Relaxed crystal structures

SmMnO3 (Pnma), relaxed in r2SCAN+U:
{"group": "Pnma", "cell": {"a": 5.867, "b": 7.504, "c": 5.365}, "sites": [["Sm", "4c", 0.0781, 0.25, 0.4833], ["Mn", "4a", 0, 0, 0], ["O", "4c", 0.4709, 0.25, 0.6003], ["O", "8d", 0.1785, 0.5492, 0.7087]]}

Sm2Mn3O8 (C2/m), relaxed in r2SCAN+U:
{"group": "C2/m", "cell": {"a": 11.029, "b": 5.873, "c": 5.403, "beta": 110.89}, "sites": [["Sm", "4i", 0.719, 0, 0.6658], ["Mn", "2c", 0, 0, 0.5], ["Mn", "4g", 0, 0.2551, 0], ["O", "8j", 0.1131, 0.2368, 0.3608], ["O", "4i", 0.0977, 0, 0.9235], ["O", "4i", 0.5969, 0, 0.9333]]}
